Relaxed structures from a DFT study of interstitial H in amorphous In-Ga-Zn oxide (In:Ga:Zn = 2:1:1)

They can include metastable forms and reference structures, such as a clean host or a free molecule. Learned potentials proposed many of the starting structures, and made any amorphous part.

A periodic cell (Ga18HIn36O99Zn18, charge +1), relaxed in r2SCAN:
172
Lattice="13.0108 0 0 0 13.0108 0 0 0 13.0108" pbc="T T T"
In 12.242 0.548 0.182
O 7.318 3.374 0.176
Zn 5.208 6.329 0.238
O 8.949 6.938 0.244
O 5.838 10.399 0.209
Zn 8.053 5.177 0.263
O 11.689 6.844 0.399
Zn 4.29 3.244 0.66
O 12.846 4.065 0.748
In 1.348 10.696 0.744
Zn 10.508 11.064 0.674
O 5.362 1.373 0.855
Ga 7.183 1.694 0.921
Ga 0.226 5.853 1.057
O 6.426 7.571 1.141
O 3.248 9.805 1.27
O 9.625 4.731 1.434
O 4.524 4.984 1.373
Zn 2.455 7.886 1.385
O 0.595 8.802 1.443
Zn 11.083 3.391 1.482
Zn 1.029 2.721 1.636
O 2.92 2.402 1.756
O 12.324 11.182 1.808
In 3.496 0.416 1.894
O 12.87 1.074 2.055
O 1.716 6.258 2.119
In 10.271 6.764 2.065
Zn 5.978 10.657 2.106
O 8.222 1.735 2.428
O 9.704 11.785 2.361
O 10.378 8.862 2.537
O 1.914 11.89 2.514
Zn 12.245 9.387 2.707
Ga 0.119 12.475 2.845
O 12.14 5.969 2.873
O 4.781 12.062 2.91
In 8.602 3.761 2.951
Zn 9.377 0.446 3.114
Ga 4.968 4.937 3.137
In 7.008 7.724 3.11
O 7.577 9.893 3.051
O 6.523 3.949 3.192
Ga 9.383 10.227 3.3
O 10.652 3.087 3.43
O 5.177 9.327 3.45
In 3.291 10.375 3.37
O 0.956 3.408 3.497
O 8.612 6.385 3.485
O 5.375 6.606 3.902
In 0.866 6.952 3.869
O 2.648 8.294 3.861
O 3 0.998 4.183
Ga 2.509 2.834 4.24
In 12.23 4.282 4.238
O 3.879 4.108 4.378
O 12.876 8.703 4.463
O 12.944 12.307 4.626
Ga 4.14 7.719 4.738
Ga 6.351 9.873 4.819
Zn 6.547 3.142 4.904
In 4.769 12.962 4.965
O 9.652 0.569 5.127
O 8.54 3.865 5.11
O 9.879 10.568 5.081
Ga 8.842 5.79 5.243
Zn 1.794 12.742 5.197
O 6.412 1.273 5.322
O 7.56 8.575 5.335
O 3.286 11.327 5.303
O 10.632 5.807 5.538
O 6.374 11.551 5.465
O 0.363 5.685 5.587
In 10.079 2.587 5.806
In 11.272 12.022 5.781
O 12.022 3.113 6.02
O 5.015 8.965 5.954
In 7.845 12.883 6.047
O 2.246 3.007 6.146
Ga 0.367 9.161 6.125
O 3.846 6.629 6.306
O 7.645 6.165 6.533
O 5.803 3.778 6.58
In 3.777 4.498 6.582
Ga 11.892 6.306 6.724
In 8.903 9.459 6.685
O 2.098 9.085 6.781
O 1.273 0.02 6.991
O 4.232 0.463 7.024
O 12.389 10.484 6.955
In 6.005 7.426 7.088
In 3.856 10.308 7.137
In 0.573 3.905 7.209
O 12.952 7.72 7.365
O 8.747 11.476 7.447
O 11.246 0.098 7.61
In 5.529 1.944 7.608
In 2.234 7.234 7.734
O 10.187 8.176 7.721
In 2.527 1.425 7.828
O 9.204 2.912 7.773
O 7.221 0.706 7.927
In 7.288 4.655 7.944
O 2.186 5.2 8.026
O 12.017 5.147 8.217
O 7.418 8.655 8.195
In 0.703 11.58 8.263
O 3.834 3.029 8.432
O 5.777 5.964 8.584
O 4.661 8.597 8.565
O 5.466 11.033 8.607
Ga 10.015 12.208 8.621
O 0.906 2.438 8.662
In 11.815 8.915 8.804
O 2.724 10.958 8.836
Zn 12.36 1.297 8.868
Zn 8.793 7.341 8.897
Ga 8.257 1.885 9.04
Zn 7.099 12.148 9.059
O 6.625 2.971 9.162
O 8.807 5.458 9.177
H 4.053 8.248 9.246
In 10.308 4.025 9.338
Ga 6.293 9.455 9.478
O 10.751 10.763 9.502
O 0.349 10.039 9.663
O 9.04 0.274 9.757
O 2.386 7.869 9.816
In 2.894 4.122 9.915
Ga 4.227 11.772 9.861
O 0.146 12.799 9.877
O 3.309 0.433 9.994
Zn 12.804 5.827 9.995
O 11.314 2.32 10.127
Ga 2.129 9.688 10.265
O 7.632 10.687 10.27
Zn 5.606 6.537 10.389
O 12.008 7.557 10.453
O 8.652 2.843 10.648
O 1.016 4.514 10.66
O 9.048 8.023 10.758
O 5.772 12.631 10.777
O 3.836 5.703 10.868
O 11.195 4.937 11.037
O 6.07 8.386 10.995
In 9.576 10.013 11.025
Zn 12.228 11.343 11.035
O 3.817 10.353 11.052
In 6.629 3.619 11.212
In 1.678 0.299 11.306
Ga 2.63 6.92 11.487
In 9.665 1.262 11.617
O 4.56 3.034 11.618
In 12.535 3.362 11.663
In 10.37 6.688 11.705
In 4.629 0.975 11.846
O 6.598 5.632 11.867
O 1.578 9.438 12.009
O 11.355 9.865 12.215
In 7.127 11.671 12.157
O 10.726 12.487 12.178
O 0.743 1.818 12.314
In 12.841 8.367 12.393
O 0.489 12.011 12.433
O 1.125 6.64 12.465
In 7.514 8.352 12.567
O 7.906 0.509 12.684
Ga 4.256 9.575 12.679
O 3.811 7.724 12.757
O 3.161 12.911 12.847
O 8.584 10.244 12.855
O 10.956 2.23 12.959

A periodic cell (Ga18HIn36O99Zn18, charge +1), relaxed in HSE06:
172
Lattice="13.0108 0 0 0 13.0108 0 0 0 13.0108" pbc="T T T"
In 12.258 0.621 0.132
O 7.352 3.335 0.178
Zn 5.196 6.322 0.241
O 8.94 6.887 0.223
O 5.763 10.442 0.222
Zn 8.056 5.134 0.27
O 11.669 6.834 0.402
Zn 4.335 3.187 0.683
O 12.852 4.072 0.731
Zn 10.573 11.114 0.711
In 1.301 10.699 0.784
O 5.384 1.302 0.903
Ga 7.19 1.661 0.929
Ga 0.205 5.85 1.112
O 6.416 7.6 1.092
Zn 2.37 7.845 1.293
O 3.196 9.764 1.283
O 4.563 4.945 1.361
Zn 11.083 3.403 1.452
O 9.615 4.728 1.471
O 0.55 8.803 1.467
Zn 1.049 2.729 1.614
O 2.947 2.389 1.832
In 3.506 0.39 1.929
O 12.321 11.181 1.863
O 12.889 1.078 2.008
In 10.259 6.759 2.071
Zn 5.956 10.641 2.118
O 1.703 6.25 2.173
O 8.24 1.697 2.422
O 9.668 11.764 2.356
O 1.903 11.879 2.54
O 10.365 8.844 2.553
Zn 12.227 9.379 2.757
Ga 0.115 12.506 2.844
O 12.128 5.966 2.867
O 4.758 12.029 2.944
In 8.625 3.699 2.95
Ga 5.014 4.926 3.116
In 7.001 7.74 3.054
O 7.565 9.873 3.069
Zn 9.378 0.415 3.157
O 6.562 3.94 3.2
Ga 9.375 10.211 3.304
O 10.677 3.062 3.402
In 3.273 10.346 3.381
O 0.964 3.399 3.476
O 8.599 6.441 3.47
O 5.171 9.312 3.467
O 5.39 6.617 3.824
In 0.877 6.971 3.894
O 2.647 8.306 3.915
Ga 2.548 2.82 4.146
O 3.019 0.979 4.202
In 12.241 4.263 4.196
O 3.915 4.087 4.334
O 12.881 8.691 4.491
O 12.915 12.391 4.621
Ga 4.175 7.721 4.702
Ga 6.347 9.872 4.834
Zn 6.571 3.119 4.91
In 4.775 12.943 4.987
O 8.572 3.858 5.087
O 9.909 10.574 5.07
O 9.642 0.574 5.156
Ga 8.829 5.795 5.206
Zn 1.785 12.715 5.191
O 6.423 1.25 5.319
O 3.28 11.311 5.318
O 7.56 8.605 5.384
O 10.603 5.849 5.524
O 6.389 11.554 5.465
O 0.333 5.669 5.552
In 10.092 2.584 5.802
In 11.289 12.019 5.808
O 12.019 3.132 5.988
O 5.012 8.972 5.959
O 2.257 3.038 6.081
In 7.836 12.888 6.082
O 3.966 6.596 6.244
Ga 0.354 9.112 6.172
In 3.798 4.499 6.494
O 7.608 6.132 6.476
O 5.802 3.758 6.579
Ga 11.883 6.313 6.687
In 8.916 9.502 6.675
O 2.078 9.018 6.792
O 1.288 0.027 6.996
O 4.241 0.492 7.023
In 6.044 7.444 7.047
O 12.437 10.513 6.954
In 0.582 3.965 7.119
In 3.797 10.264 7.13
O 12.833 7.739 7.368
O 8.783 11.498 7.433
O 11.275 0.081 7.634
In 5.521 1.962 7.638
In 2.516 1.492 7.695
O 9.231 2.889 7.758
In 2.553 7.287 7.84
O 10.14 8.276 7.779
In 7.267 4.68 7.934
O 2.222 5.254 7.928
O 7.194 0.706 7.959
O 12.013 5.145 8.174
O 7.409 8.646 8.191
In 0.715 11.607 8.283
O 3.818 3.026 8.418
O 4.342 8.436 8.422
O 0.95 2.53 8.605
O 5.807 6.016 8.558
Ga 10.022 12.215 8.641
O 5.464 10.908 8.684
In 11.809 8.944 8.813
O 2.709 10.917 8.841
Zn 12.414 1.336 8.871
Zn 8.809 7.343 8.898
Ga 8.27 1.905 9.028
O 6.643 3.002 9.149
O 8.825 5.453 9.11
Zn 7.037 12.215 9.151
In 10.322 4.035 9.294
H 4.192 8.515 9.37
Ga 6.497 9.515 9.522
O 10.755 10.79 9.55
O 0.318 10.082 9.677
O 9.052 0.307 9.751
In 2.757 4.159 9.756
Zn 12.754 5.895 9.909
O 2.168 7.813 9.909
Ga 4.199 11.684 9.901
O 0.192 12.841 9.887
O 3.355 0.357 10.08
O 11.35 2.375 10.091
Ga 2.054 9.645 10.302
O 7.731 10.741 10.278
Zn 5.561 6.501 10.371
O 11.97 7.603 10.486
O 8.649 2.839 10.646
O 0.986 4.631 10.652
O 3.779 5.649 10.785
O 9.041 8.03 10.773
O 5.779 12.539 10.819
O 6.075 8.387 10.912
O 11.175 4.963 10.995
In 9.623 10.003 11.077
O 3.765 10.262 11.056
Zn 12.252 11.366 11.051
In 6.637 3.592 11.224
In 1.704 0.306 11.337
Ga 2.589 6.838 11.48
In 9.641 1.265 11.623
In 12.535 3.42 11.63
O 4.668 2.94 11.692
In 10.371 6.683 11.711
In 4.657 0.902 11.88
O 6.576 5.614 11.851
O 1.494 9.496 12.048
In 7.141 11.628 12.209
O 10.732 12.523 12.204
O 0.754 1.871 12.256
O 11.361 9.897 12.267
In 12.816 8.363 12.43
In 7.52 8.277 12.504
O 0.487 12.055 12.47
O 1.165 6.688 12.596
O 7.901 0.48 12.68
O 3.804 7.696 12.706
Ga 4.212 9.557 12.711
O 8.529 10.165 12.843
O 10.955 2.268 12.907
O 3.155 12.926 12.9

A periodic cell (Ga18HIn36O99Zn18, charge +1), relaxed in r2SCAN:
172
Lattice="13.0108 0 0 0 13.0108 0 0 0 13.0108" pbc="T T T"
In 12.239 0.578 0.154
O 7.356 3.362 0.245
Zn 5.239 6.315 0.228
O 5.891 10.332 0.192
Zn 8.075 5.197 0.282
O 8.929 7.013 0.31
O 11.694 6.881 0.415
Zn 4.324 3.196 0.742
O 12.81 4.092 0.747
In 1.39 10.713 0.73
Zn 10.517 11.086 0.67
O 5.353 1.319 0.968
Ga 7.167 1.683 0.987
Ga 0.202 5.869 1.106
O 6.393 7.58 1.147
O 3.275 9.719 1.239
Zn 2.401 7.825 1.27
O 9.625 4.769 1.441
O 4.523 4.979 1.354
O 0.605 8.822 1.445
Zn 11.053 3.405 1.479
Zn 1.011 2.731 1.582
O 12.329 11.175 1.773
O 2.915 2.422 1.901
In 3.485 0.396 1.968
O 12.905 1.065 2.02
In 10.263 6.799 2.1
Zn 5.983 10.66 2.093
O 1.707 6.248 2.164
O 9.749 11.812 2.391
O 8.224 1.728 2.476
O 1.917 11.839 2.533
O 10.399 8.88 2.596
Zn 12.273 9.403 2.723
Ga 0.111 12.46 2.812
In 8.579 3.776 2.943
O 12.121 5.997 2.881
O 4.774 12.01 2.93
O 7.608 9.907 3.025
Zn 9.416 0.469 3.15
Ga 4.979 4.936 3.114
In 7.01 7.741 3.102
O 6.499 3.903 3.185
Ga 9.406 10.259 3.332
O 10.62 3.086 3.406
O 0.909 3.417 3.446
O 5.22 9.305 3.402
In 3.3 10.3 3.364
O 8.571 6.37 3.485
O 5.4 6.587 3.865
In 0.873 6.977 3.896
O 2.671 8.269 3.923
Ga 2.513 2.817 4.069
O 2.997 0.959 4.198
In 12.192 4.277 4.196
O 3.862 4.104 4.326
O 12.925 8.741 4.485
O 12.928 12.316 4.588
Ga 4.188 7.688 4.728
Ga 6.37 9.866 4.798
Zn 6.53 3.108 4.906
In 4.765 12.908 4.98
O 8.496 3.874 5.109
O 9.866 10.628 5.121
O 9.653 0.602 5.16
Zn 1.78 12.647 5.166
O 6.388 1.246 5.326
Ga 8.753 5.807 5.258
O 7.606 8.588 5.322
O 3.274 11.277 5.31
O 6.396 11.532 5.479
O 0.26 5.682 5.557
O 10.537 5.836 5.551
In 10.032 2.619 5.835
In 11.314 12.038 5.811
O 5.036 8.964 5.883
O 2.176 3.033 6.029
O 11.983 3.108 5.992
In 7.85 12.892 6.041
Ga 0.415 9.109 6.185
O 4.029 6.569 6.303
In 3.748 4.461 6.49
O 5.769 3.734 6.59
O 7.551 6.148 6.562
Ga 11.803 6.37 6.705
In 8.871 9.504 6.707
O 1.188 0.042 6.94
O 2.13 8.995 6.853
O 4.197 0.434 7.014
O 12.46 10.515 6.962
In 0.522 4.031 7.07
In 5.973 7.451 7.142
In 3.869 10.242 7.156
O 12.811 7.757 7.353
O 8.725 11.506 7.494
O 11.241 0.153 7.616
In 2.464 1.486 7.579
In 5.49 1.901 7.646
O 9.12 2.965 7.791
O 10.139 8.248 7.767
O 7.2 0.689 7.936
O 2.191 5.276 7.917
In 7.206 4.625 7.958
In 2.773 7.319 7.955
O 11.924 5.168 8.184
O 7.376 8.665 8.24
In 0.737 11.613 8.293
O 3.77 3.003 8.358
O 4.572 8.536 8.475
O 0.949 2.584 8.605
O 5.437 11.033 8.617
Ga 10.029 12.253 8.635
O 5.744 5.961 8.758
In 11.831 8.966 8.799
Zn 12.378 1.374 8.871
Zn 8.811 7.381 8.896
O 2.721 10.963 8.857
Zn 7.131 12.063 8.991
Ga 8.215 1.879 9.053
O 6.573 2.94 9.195
O 8.664 5.502 9.237
In 10.219 4.074 9.355
Ga 6.113 9.417 9.462
O 10.761 10.806 9.508
In 2.466 3.959 9.647
O 0.352 10.086 9.702
O 9.046 0.307 9.77
Zn 12.677 5.906 9.904
O 2.176 7.809 9.914
Ga 4.212 11.783 9.881
O 0.157 12.881 9.862
H 4.306 5.749 9.998
O 3.325 0.435 10.083
O 11.311 2.399 10.092
Ga 2.151 9.662 10.269
O 7.618 10.682 10.274
Zn 6.434 6.662 10.357
O 11.961 7.615 10.476
O 8.629 2.853 10.658
O 0.875 4.649 10.693
O 3.636 5.47 10.663
O 8.995 8.022 10.789
O 5.756 12.621 10.802
O 11.085 4.992 11.045
In 9.556 10.015 10.993
O 3.863 10.304 11.039
Zn 12.233 11.351 11.031
O 6.144 8.425 11.052
In 1.673 0.334 11.326
In 6.618 3.536 11.279
Ga 2.603 6.844 11.446
In 9.623 1.269 11.642
In 12.444 3.429 11.677
O 4.639 2.962 11.771
In 10.349 6.757 11.762
In 4.625 0.918 11.927
O 6.625 5.568 11.906
O 1.586 9.476 12.02
In 7.132 11.69 12.125
O 11.336 9.873 12.2
O 10.723 12.52 12.176
O 0.73 1.893 12.292
In 12.852 8.393 12.392
O 0.483 12.035 12.423
O 1.197 6.682 12.583
O 3.844 7.63 12.645
O 7.869 0.534 12.699
In 7.524 8.509 12.71
Ga 4.291 9.495 12.653
O 10.935 2.258 12.947
O 8.635 10.335 12.868
O 3.111 12.917 12.936

A periodic cell (Ga18HIn36O99Zn18, charge +1), relaxed in HSE06:
172
Lattice="13.0108 0 0 0 13.0108 0 0 0 13.0108" pbc="T T T"
In 12.242 0.598 0.133
O 7.377 3.336 0.24
Zn 5.236 6.318 0.243
O 5.876 10.352 0.208
Zn 8.07 5.183 0.293
O 8.939 6.989 0.301
O 11.69 6.885 0.416
O 12.808 4.095 0.728
In 1.375 10.709 0.738
Zn 10.519 11.094 0.676
Zn 4.35 3.177 0.752
O 5.367 1.295 0.983
Ga 7.176 1.661 0.982
Ga 0.189 5.869 1.102
O 6.41 7.589 1.13
Zn 2.373 7.83 1.248
O 3.26 9.717 1.242
Zn 11.039 3.419 1.446
O 4.558 4.96 1.365
O 0.587 8.828 1.434
O 9.601 4.771 1.478
Zn 1.014 2.728 1.572
O 12.328 11.175 1.788
O 2.925 2.411 1.914
In 3.489 0.387 1.982
O 12.915 1.055 1.99
In 10.251 6.795 2.11
Zn 5.988 10.663 2.109
O 1.682 6.261 2.163
O 9.733 11.787 2.405
O 8.236 1.706 2.463
O 1.915 11.827 2.542
O 10.399 8.866 2.611
Zn 12.268 9.402 2.732
Ga 0.114 12.466 2.805
O 12.108 5.989 2.873
O 4.763 12.007 2.945
In 8.595 3.729 2.956
Ga 5.009 4.935 3.122
In 6.991 7.755 3.087
O 7.61 9.889 3.055
Zn 9.404 0.442 3.176
O 6.532 3.918 3.214
O 10.64 3.075 3.379
O 0.924 3.416 3.431
O 5.224 9.312 3.415
Ga 9.409 10.241 3.354
In 3.306 10.296 3.37
O 8.558 6.426 3.489
O 5.391 6.604 3.842
In 0.864 6.983 3.888
O 2.674 8.272 3.93
Ga 2.536 2.818 4.032
O 3.005 0.959 4.204
In 12.204 4.26 4.158
O 3.883 4.099 4.318
O 12.95 8.742 4.488
O 12.916 12.356 4.58
Ga 4.186 7.687 4.733
Ga 6.368 9.869 4.817
Zn 6.545 3.1 4.929
In 4.771 12.912 4.988
O 8.528 3.877 5.102
O 9.893 10.622 5.136
O 9.636 0.607 5.181
Ga 8.734 5.822 5.246
Zn 1.783 12.627 5.159
O 6.405 1.229 5.288
O 3.286 11.27 5.32
O 7.603 8.619 5.378
O 0.243 5.686 5.528
O 6.399 11.539 5.48
O 10.502 5.909 5.556
In 10.035 2.612 5.842
In 11.335 12.024 5.818
O 5.027 8.962 5.887
O 2.175 3.071 5.998
O 11.967 3.144 5.963
In 7.833 12.906 6.061
Ga 0.424 9.1 6.194
O 4.047 6.563 6.3
In 3.754 4.468 6.468
O 7.491 6.12 6.521
O 5.755 3.716 6.608
Ga 11.801 6.369 6.683
In 8.873 9.53 6.726
O 1.217 0.029 6.943
O 2.136 8.964 6.862
O 4.198 0.489 6.995
In 0.514 4.05 7.032
O 12.505 10.529 6.958
In 5.986 7.467 7.138
In 3.859 10.223 7.164
O 12.772 7.769 7.342
In 2.45 1.526 7.497
O 8.716 11.524 7.498
O 11.252 0.126 7.613
In 5.469 1.921 7.699
O 9.148 2.938 7.787
O 10.126 8.321 7.815
O 2.191 5.291 7.885
O 7.176 0.706 7.951
In 7.176 4.649 7.964
In 2.811 7.314 7.962
O 11.927 5.17 8.157
O 7.373 8.651 8.258
In 0.758 11.623 8.303
O 3.739 3.005 8.359
O 0.94 2.601 8.544
O 4.581 8.536 8.469
O 5.432 11.026 8.636
Ga 10.03 12.253 8.636
O 5.73 5.976 8.76
In 11.84 8.977 8.807
Zn 12.392 1.373 8.873
Zn 8.823 7.389 8.911
O 2.726 10.946 8.861
Ga 8.222 1.886 9.045
Zn 7.12 12.076 9.011
O 6.585 2.967 9.197
O 8.683 5.494 9.176
In 10.22 4.073 9.334
Ga 6.13 9.42 9.463
O 10.763 10.818 9.523
In 2.416 3.975 9.597
O 0.356 10.09 9.695
O 9.054 0.317 9.761
Zn 12.651 5.907 9.884
O 2.197 7.808 9.912
Ga 4.211 11.76 9.906
O 0.181 12.885 9.865
H 4.281 5.711 10.002
O 3.34 0.401 10.14
O 11.324 2.426 10.065
Ga 2.145 9.654 10.277
O 7.634 10.684 10.276
Zn 6.373 6.663 10.378
O 11.961 7.623 10.48
O 8.627 2.835 10.657
O 0.849 4.644 10.669
O 3.6 5.447 10.653
O 9.009 8.02 10.807
O 5.759 12.597 10.829
O 11.066 4.999 11.027
In 9.563 10.009 10.99
Zn 12.242 11.352 11.038
O 6.156 8.438 11.058
O 3.844 10.295 11.06
In 1.68 0.331 11.346
In 6.632 3.522 11.288
Ga 2.599 6.842 11.444
In 9.604 1.256 11.648
In 12.431 3.433 11.657
O 4.689 2.921 11.793
In 10.361 6.756 11.767
In 4.633 0.891 11.949
O 6.618 5.55 11.904
O 1.56 9.482 12.021
In 7.133 11.662 12.129
O 11.334 9.878 12.197
O 10.727 12.535 12.192
O 0.716 1.896 12.261
In 12.842 8.396 12.395
O 0.487 12.043 12.437
O 1.195 6.69 12.582
O 3.843 7.628 12.638
O 7.873 0.502 12.702
In 7.55 8.482 12.692
Ga 4.292 9.496 12.67
O 10.931 2.264 12.915
O 8.627 10.307 12.853
O 3.106 12.941 12.964

A periodic cell (Ga18HIn36O99Zn18, charge +1), relaxed in r2SCAN:
172
Lattice="13.0108 0 0 0 13.0108 0 0 0 13.0108" pbc="T T T"
In 12.217 0.581 0.168
O 7.301 3.384 0.18
Zn 8.066 5.183 0.236
Zn 5.217 6.314 0.166
O 5.841 10.378 0.182
O 8.947 6.956 0.263
O 11.696 6.881 0.448
Zn 4.262 3.208 0.668
Zn 10.517 11.076 0.683
O 12.831 4.086 0.761
In 1.358 10.725 0.762
O 5.344 1.358 0.88
Ga 7.163 1.701 0.932
Ga 0.225 5.867 1.113
O 6.43 7.532 1.071
O 4.542 4.968 1.306
O 3.256 9.807 1.27
O 9.621 4.743 1.437
Zn 2.455 7.878 1.415
Zn 11.074 3.404 1.492
O 0.617 8.816 1.476
Zn 1.012 2.717 1.622
O 2.91 2.405 1.822
O 12.324 11.172 1.829
In 3.49 0.405 1.932
O 12.845 1.082 2.046
In 10.271 6.776 2.093
Zn 5.987 10.662 2.073
O 1.728 6.239 2.172
O 8.236 1.738 2.415
O 9.711 11.8 2.372
O 1.913 11.893 2.534
O 10.405 8.863 2.599
Zn 12.279 9.387 2.755
Ga 0.11 12.486 2.84
In 8.588 3.772 2.944
O 12.14 5.974 2.899
O 4.787 12.042 2.921
In 7.002 7.731 3.036
O 7.606 9.882 3.037
Zn 9.398 0.464 3.128
O 6.505 3.905 3.144
Ga 4.968 4.923 3.078
Ga 9.405 10.243 3.317
O 10.633 3.095 3.445
O 5.216 9.312 3.367
In 3.308 10.35 3.372
O 0.938 3.387 3.491
O 8.589 6.386 3.485
O 5.397 6.587 3.816
O 2.683 8.273 3.839
In 0.885 6.949 3.913
O 3.011 0.976 4.197
Ga 2.519 2.816 4.181
In 12.23 4.269 4.243
O 3.885 4.096 4.327
O 12.93 8.704 4.506
O 12.943 12.357 4.621
Ga 4.176 7.681 4.694
Zn 6.507 3.084 4.843
Ga 6.368 9.857 4.771
In 4.765 12.91 4.984
O 9.653 0.609 5.139
O 8.495 3.879 5.106
O 9.857 10.628 5.107
Ga 8.828 5.805 5.242
Zn 1.792 12.716 5.213
O 6.398 1.238 5.313
O 7.566 8.561 5.347
O 3.266 11.292 5.314
O 10.615 5.779 5.536
O 6.405 11.525 5.457
O 0.339 5.65 5.6
In 10.065 2.633 5.792
O 5.014 8.968 5.848
In 11.315 12.027 5.807
In 7.861 12.881 6.026
O 2.245 3.016 6.11
O 12.012 3.118 6.05
Ga 0.414 9.078 6.207
O 4.026 6.573 6.254
O 5.791 3.72 6.536
In 3.783 4.476 6.532
O 7.751 6.187 6.638
Ga 11.872 6.306 6.713
In 8.864 9.51 6.691
O 2.137 8.943 6.839
O 1.235 0.051 6.999
O 4.215 0.434 7.028
O 12.455 10.498 6.954
In 6.026 7.457 7.062
In 3.853 10.218 7.14
In 0.601 3.979 7.174
O 12.789 7.74 7.374
O 8.723 11.508 7.489
O 11.236 0.141 7.609
In 5.519 1.901 7.608
In 2.514 1.446 7.789
O 9.14 3.054 7.797
O 10.103 8.265 7.795
O 7.236 0.706 7.924
In 7.227 4.601 7.87
O 2.277 5.262 7.999
In 2.821 7.299 7.993
O 11.962 5.148 8.229
O 7.351 8.718 8.202
In 0.726 11.588 8.288
O 3.842 3.008 8.419
O 4.583 8.5 8.454
O 5.787 5.938 8.555
O 5.42 11.017 8.596
Ga 10.024 12.25 8.636
O 0.94 2.527 8.657
Zn 12.406 1.333 8.848
In 11.807 8.944 8.817
O 2.707 10.926 8.837
Zn 8.72 7.509 8.934
Ga 8.241 1.903 9.045
Zn 7.108 12.061 8.979
O 6.609 2.966 9.159
In 10.352 4.003 9.348
O 8.697 5.544 9.342
Ga 6.088 9.396 9.447
O 10.751 10.807 9.518
O 0.332 10.067 9.704
O 9.058 0.329 9.761
In 2.82 4.119 9.838
Ga 4.19 11.771 9.85
O 2.165 7.804 9.946
O 0.146 12.836 9.877
O 3.276 0.426 10.008
Zn 12.803 5.908 9.952
O 11.353 2.331 10.131
H 8.219 5.525 10.194
Zn 5.505 6.563 10.332
Ga 2.127 9.65 10.277
O 7.594 10.668 10.268
O 11.989 7.596 10.491
O 8.662 2.901 10.634
O 0.99 4.595 10.66
O 9.03 8.042 10.801
O 5.738 12.629 10.756
O 3.808 5.663 10.855
O 11.147 4.974 11.033
O 6.03 8.357 10.989
In 9.557 10.057 11.024
O 3.829 10.325 11.035
Zn 12.237 11.341 11.042
In 6.561 3.562 11.229
In 1.656 0.32 11.325
Ga 2.598 6.865 11.525
In 9.639 1.288 11.63
O 4.534 2.989 11.645
In 12.534 3.421 11.674
O 6.702 5.609 11.709
In 10.411 6.753 11.763
In 4.608 0.932 11.868
O 1.575 9.499 12.039
In 7.107 11.679 12.116
O 11.338 9.871 12.228
O 10.697 12.509 12.19
O 0.74 1.864 12.326
In 12.864 8.397 12.428
In 7.512 8.384 12.537
O 0.46 12.041 12.452
O 7.857 0.542 12.65
O 1.121 6.651 12.555
Ga 4.243 9.553 12.672
O 3.797 7.699 12.763
O 10.94 2.269 12.948
O 8.574 10.271 12.859
O 3.125 12.91 12.885
